Relaxed point defects in CoFe3Sc2 (P4332)

Each is one defect in a periodic cell, named by the atoms that it adds and removes. Nearby atoms may have rearranged, and its site needn't be the most stable one. Unless it was free, the lattice is the bulk crystal's, which may come from another functional.

One Sc vacancy (Co8Fe24Sc15, net moment 56.7 μB), relaxed in r2SCAN:
47
Lattice="-7.0279 -7.0279 0 0 7.0279 7.0279 -7.0279 0 -7.0279" pbc="T T T"
Sc -10.549 -3.512 -6.998
Sc -12.412 -5.384 -5.384
Sc -8.674 -1.64 -5.389
Fe -9.646 -4.366 -4.384
Fe -11.412 -2.618 -4.366
Co -6.127 -0.901 -4.359
Fe -7.899 0.894 -4.395
Sc -10.54 -6.998 -3.521
Sc -14.026 -3.521 -3.512
Sc -7.046 -3.521 -3.503
Sc -10.531 -0.018 -3.521
Fe -7.906 -0.894 -2.657
Fe -11.394 -4.384 -2.618
Co -9.662 -2.634 -2.634
Fe -6.131 0.867 -2.64
Sc -8.773 1.752 -1.767
Sc -5.276 -1.767 -1.745
Sc -8.668 -5.389 -1.646
Sc -12.417 -1.646 -1.64
Fe -6.134 -4.395 -0.871
Fe -7.922 -2.657 -0.879
Fe -9.685 -0.879 -0.894
Fe -2.683 -0.903 -0.923
Co -11.387 0.901 -0.901
Co -4.39 0.878 -0.88
Fe -6.147 2.628 -0.866
Fe -7.951 4.345 -0.903
Sc -10.548 -3.503 -0.018
Sc -7.032 -0.004 -0.004
Co -7.929 -4.359 0.901
Fe -6.161 -2.64 0.897
Fe -11.423 -0.871 0.894
Fe -4.4 -0.866 0.881
Fe -9.668 0.897 0.867
Fe -2.666 0.921 0.88
Co -7.908 2.638 0.878
Fe -6.148 4.362 0.921
Sc -8.795 -1.745 1.752
Sc -5.265 1.763 1.763
Co -6.15 -0.88 2.638
Fe -7.894 0.881 2.628
Fe -2.623 2.654 2.635
Fe -4.393 4.405 2.654
Fe -7.931 -0.923 4.345
Fe -6.107 0.88 4.362
Fe -4.374 2.635 4.405
Co -2.643 4.385 4.385

One Fe vacancy (Co8Fe23Sc16, net moment 52.5 μB), relaxed in r2SCAN:
47
Lattice="-7.0279 -7.0279 0 0 7.0279 7.0279 -7.0279 0 -7.0279" pbc="T T T"
Sc -12.296 -5.261 -5.265
Sc -8.79 -1.755 -5.276
Fe -9.658 -4.38 -4.389
Fe -11.424 -2.618 -4.373
Co -6.149 -0.876 -4.395
Fe -7.889 0.889 -4.401
Fe -11.389 -4.405 -2.6
Co -9.666 -2.635 -2.629
Fe -7.903 -0.881 -2.64
Fe -6.102 0.854 -2.625
Sc -8.773 -5.27 -1.76
Sc -12.294 -1.732 -1.775
Sc -8.806 1.741 -1.771
Sc -5.279 -1.759 -1.748
Fe -6.149 -4.404 -0.867
Fe -7.916 -2.646 -0.879
Fe -9.676 -0.877 -0.892
Fe -2.64 -0.882 -0.891
Co -11.426 0.876 -0.886
Co -4.381 0.872 -0.897
Fe -7.937 4.357 -0.866
Sc -10.521 -3.5 0.016
Sc -3.525 -3.511 -0.001
Sc -7.038 0.006 0.004
Co -7.9 -4.385 0.881
Fe -6.166 -2.629 0.893
Fe -11.437 -0.87 0.868
Fe -4.41 -0.859 0.875
Fe -9.664 0.892 0.858
Fe -2.635 0.899 0.865
Co -7.918 2.654 0.885
Fe -6.197 4.382 0.903
Sc -8.791 -1.746 1.745
Sc -5.26 1.753 1.751
Co -6.149 -0.871 2.628
Fe -7.889 0.882 2.616
Fe -2.622 2.649 2.634
Fe -4.396 4.397 2.638
Sc -7.033 -3.496 3.489
Sc -10.537 0.005 3.512
Sc -3.508 0.012 3.503
Sc -7.02 3.505 3.516
Fe -7.903 -0.898 4.375
Fe -6.133 0.864 4.386
Fe -4.383 2.636 4.403
Co -2.633 4.386 4.392
Sc -0.003 7.022 7.018

One Co vacancy (Co7Fe24Sc16, net moment 53.6 μB), relaxed in r2SCAN:
47
Lattice="-7.0279 -7.0279 0 0 7.0279 7.0279 -7.0279 0 -7.0279" pbc="T T T"
Sc -12.286 -5.258 -5.258
Sc -8.777 -1.733 -5.305
Fe -9.637 -4.379 -4.402
Fe -11.43 -2.609 -4.379
Co -6.151 -0.879 -4.387
Fe -7.896 0.878 -4.407
Sc -10.532 -7.022 -3.511
Sc -7.022 3.517 -3.504
Fe -7.897 -0.892 -2.662
Fe -11.407 -4.402 -2.609
Fe -6.14 0.869 -2.635
Sc -5.277 -1.767 -1.76
Sc -8.788 1.751 -1.767
Sc -8.761 -5.305 -1.749
Sc -12.333 -1.749 -1.733
Fe -6.15 -4.407 -0.868
Fe -7.919 -2.662 -0.869
Fe -9.69 -0.869 -0.892
Fe -2.647 -0.875 -0.893
Co -11.415 0.877 -0.879
Co -4.392 0.88 -0.883
Fe -6.149 2.625 -0.864
Fe -7.921 4.381 -0.875
Sc -3.511 -3.504 0.006
Sc -7.041 -0.013 -0.013
Sc 0.001 0.001 0.001
Sc -3.538 3.506 0.034
Co -7.907 -4.387 0.877
Fe -6.159 -2.635 0.888
Fe -11.435 -0.868 0.878
Fe -4.403 -0.864 0.879
Fe -9.663 0.888 0.869
Fe -2.635 0.896 0.861
Co -7.911 2.636 0.88
Fe -6.167 4.392 0.896
Sc -8.795 -1.76 1.751
Sc -5.272 1.756 1.756
Co -6.148 -0.883 2.636
Fe -7.892 0.879 2.625
Fe -2.624 2.65 2.632
Fe -4.396 4.404 2.65
Sc -3.522 0.034 3.49
Sc -6.994 3.49 3.506
Fe -7.903 -0.893 4.381
Fe -6.132 0.861 4.392
Fe -4.378 2.632 4.404
Co -2.635 4.392 4.392
